Relaxed surfaces of Co2Ni6O9 (P-31m)

Miller indices refer to the conventional cell with roughly a = 5.0 Å, c = 7.1 Å. A slab's termination, or an adsorbate's site, needn't be the most stable one. Unless it was free, the lattice is the bulk crystal's, which may come from another functional.

A (2-1-12) slab (10 Co, 30 Ni and 45 O atoms), relaxed in r2SCAN:
85
Lattice="8.6846 0 0 0 8.7204 0 0 0 22.4472" pbc="T T F"
O 7.41 4.36 6.912
Ni 2.796 0 7.076
Ni 5.892 0 7.077
O 4.374 1.423 7.123
O 1.507 1.644 7.064
Ni 2.958 2.911 7.124
O 4.388 4.36 7.112
Ni 2.958 5.81 7.124
O 1.507 7.076 7.064
O 4.374 7.297 7.123
Co 8.681 2.899 7.203
Ni 5.844 2.967 7.207
O 1.299 4.36 7.196
Ni 5.844 5.754 7.207
Co 8.681 5.822 7.203
O 7.227 1.621 7.281
O 7.227 7.099 7.281
O 5.941 0 9.044
O 2.869 0 9.13
Ni 1.408 1.421 9.103
O 8.663 2.774 9.125
Ni 4.405 4.36 9.147
O 8.663 5.946 9.125
Ni 1.408 7.3 9.103
Ni 4.352 1.392 9.185
Co 7.22 1.454 9.187
O 2.892 2.919 9.18
Ni 1.399 4.36 9.184
O 2.892 5.801 9.18
Ni 4.352 7.328 9.185
Co 7.22 7.266 9.187
O 8.523 0 9.297
O 5.776 2.747 9.276
O 5.776 5.973 9.276
O 7.217 1.6 11.145
O 4.468 4.36 11.107
O 7.217 7.121 11.145
Ni 2.927 0 11.189
O 1.424 1.448 11.224
Co 5.766 2.909 11.224
Ni 8.638 2.946 11.195
O 1.424 4.36 11.224
Co 5.766 5.811 11.224
Ni 8.638 5.775 11.195
O 1.424 7.273 11.224
Ni 8.605 0 11.258
O 4.314 1.599 11.302
Ni 2.894 2.946 11.252
O 7.064 4.36 11.34
Ni 2.894 5.775 11.252
O 4.314 7.121 11.302
O 3.009 0 13.151
O 5.756 2.747 13.172
O 5.756 5.973 13.172
O 8.662 0 13.317
Ni 1.439 1.42 13.344
Ni 7.179 1.392 13.262
Co 4.311 1.454 13.261
O 2.869 2.774 13.322
O 8.64 2.919 13.267
Ni 1.448 4.36 13.263
Ni 7.127 4.36 13.3
O 8.64 5.801 13.267
O 2.869 5.946 13.322
Ni 1.439 7.3 13.344
Co 4.311 7.266 13.261
Ni 7.179 7.328 13.262
O 5.59 0 13.404
O 4.305 1.621 15.166
Co 2.851 2.899 15.244
Ni 5.688 2.967 15.241
Co 2.851 5.822 15.244
Ni 5.688 5.754 15.241
O 4.305 7.099 15.166
O 7.157 1.423 15.324
Ni 8.574 2.911 15.323
O 1.549 4.36 15.251
O 7.144 4.36 15.335
Ni 8.574 5.81 15.323
O 7.157 7.297 15.324
Ni 0.05 0 15.372
Ni 5.64 0 15.37
O 1.34 1.644 15.384
O 1.34 7.077 15.384
O 4.122 4.36 15.535

A (2-1-11) slab (10 Co, 30 Ni and 45 O atoms), relaxed in r2SCAN:
85
Lattice="8.6846 0 0 4.3064 7.5417 0 0 0 25.8788" pbc="T T F"
O 6.636 0.521 7.604
O 5.144 2.996 7.591
O 3.735 5.519 7.604
Ni 4.833 1.124 7.783
Ni 3.364 3.654 7.783
Ni 10.63 6.181 7.768
O 2.797 1.633 8.186
O 10.058 4.151 8.224
O 8.584 6.69 8.224
Ni 8.173 4.754 8.548
Ni 9.598 2.226 8.56
Ni 6.684 7.245 8.56
O 7.621 2.782 9.044
O 6.187 5.253 9.044
O 0.404 0.244 9.066
Co 7.22 0.819 9.32
Co 5.762 3.355 9.269
Co 4.283 5.878 9.32
O 11.119 6.465 9.714
O 5.411 1.454 9.872
O 3.938 3.992 9.872
Ni 3.317 1.935 10.104
Ni 10.597 4.508 10.157
Ni 9.162 6.981 10.157
O 10.096 2.514 10.562
O 8.684 5.051 10.562
O 7.181 7.535 10.562
Ni 0.861 0.509 10.974
Ni 8.169 3.095 10.954
Ni 6.73 5.574 10.954
O 7.619 1.231 11.305
O 4.838 6.02 11.305
O 6.113 3.559 11.417
Co 5.769 1.659 11.775
Co 4.292 4.202 11.775
O 3.914 2.282 11.977
O 11.149 4.634 12.239
O 9.544 7.398 12.239
Ni 9.181 5.339 12.507
Ni 3.36 0.334 12.582
Ni 1.948 2.766 12.582
O 1.423 0.836 12.938
O 8.633 3.375 12.938
O 7.203 5.838 12.938
Ni 8.171 1.337 13.294
Ni 5.204 6.447 13.294
Ni 6.656 3.874 13.368
O 6.292 1.815 13.637
O 4.688 4.579 13.637
O 11.923 6.932 13.898
Co 5.762 0.013 14.1
Co 11.544 5.012 14.1
O 9.723 5.655 14.458
O 3.912 0.441 14.571
O 2.314 3.193 14.57
Ni 1.985 1.162 14.902
Ni 9.106 3.64 14.922
Ni 7.668 6.118 14.922
O 8.655 1.678 15.313
O 7.153 4.162 15.314
O 5.74 6.699 15.313
Ni 6.675 2.232 15.719
Ni 5.24 4.705 15.719
Ni 12.52 7.278 15.772
O 6.119 0.218 16.004
O 3.214 5.221 16.004
O 4.718 2.749 16.161
Co 4.311 0.853 16.556
Co 2.87 3.335 16.555
Co 10.074 5.858 16.606
O 2.442 1.428 16.81
O 9.65 3.96 16.832
O 8.215 6.431 16.832
Ni 9.153 1.968 17.316
Ni 7.664 4.459 17.327
Ni 6.239 6.987 17.316
O 0.049 0.038 17.69
O 7.253 2.523 17.652
O 5.779 5.062 17.652
Ni 6.697 0.548 18.093
Ni 5.206 3.032 18.108
Ni 3.788 5.559 18.093
O 4.894 1.15 18.272
O 3.417 3.695 18.272
O 10.693 6.218 18.285
